Orthorhombic Zr3HfTi2Ge2P from first principles

This crystal was built from Zr3Ti3Ge2P (P-62m; itself a constructed crystal) by replacing 33.3% of the Ti by Hf in an ordered pattern.

The geometry is from r2SCAN (VASP, 500 eV cutoff) under symmetry constraints. Single-point runs followed with the hybrid HSE06 (VASP). Values from PBEsol (Quantum ESPRESSO) and the machine-learned potential PET-OMAD-S follow a separate relaxation.

Computing times, on virtual CPUs of a shared Intel Xeon server
Method | k-points | One run
r2SCAN (VASP) | 5×5×8 | not given
r2SCAN (GPAW) | 5×5×8 | 3.2 min on 8 CPUs
PBEsol (Quantum ESPRESSO) | 5×5×8 | not given
LAK (VASP) | 5×5×8 | not given
mBEEF (VASP) | 5×5×8 | not given
HSE06 (VASP) | 6×6×8 | not given
PET-OMAD-S | n/a | under 1 s on 1 CPU
One run is the wall time to compute the 9-atom cell from scratch, at fixed geometry with those k-points, plus any analysis of its bands, orbitals and charges, which differs between methods. HSE06 (VASP) takes its exact exchange from every second k-point along each axis.

The formation energy's elemental references include orthorhombic P. HSE06 tends to make a metal's bands too wide and its moments too large, so a GGA is often nearer to measurement. The density of states is a broadened average over interpolated bands, and can be 20% or more from the value at the Fermi level itself.

data_Zr3HfTi2Ge2P
_symmetry_space_group_name_H-M 'Amm2'
_symmetry_Int_Tables_number 38
_cell_length_a 3.744
_cell_length_b 12.231
_cell_length_c 7.106
_cell_angle_alpha 90
_cell_angle_beta 90
_cell_angle_gamma 90
loop_
_atom_site_label
_atom_site_fract_x
_atom_site_fract_y
_atom_site_fract_z
P1 0 0 0.0099
Hf1 0.5 0 0.7555
Ti1 0.5 0.1215 0.1225
Ge1 0.5 0.1688 0.4962
Zr1 0 0 0.3974
Zr2 0 0.2981 0.2999

Property | r2SCAN | HSE06 | PBEsol | PET-OMAD-S
Formation energy (eV/atom) | −0.983 | n/a | −0.979 | −0.962
Volume per atom (Å³) | 18.08 | n/a | 17.61 | 17.67
Bulk modulus (GPa) | n/a | n/a | n/a | 130
Density of states within 0.4 eV of E_F (states/eV per atom) | 0.41 | 0.28 | 0.48 | n/a

It has no band gap in r2SCAN, and the states at the Fermi level are mainly Zr d and Ti d. It has none in HSE06 either.

At 0 K, PET-OMAD-S finds no imaginary vibration in a supercell of 18 atoms. Its r2SCAN energy of mixing from Zr3Ti3Ge2P and Zr3Hf3Ge2P in the P-62m structure is +8 meV/atom.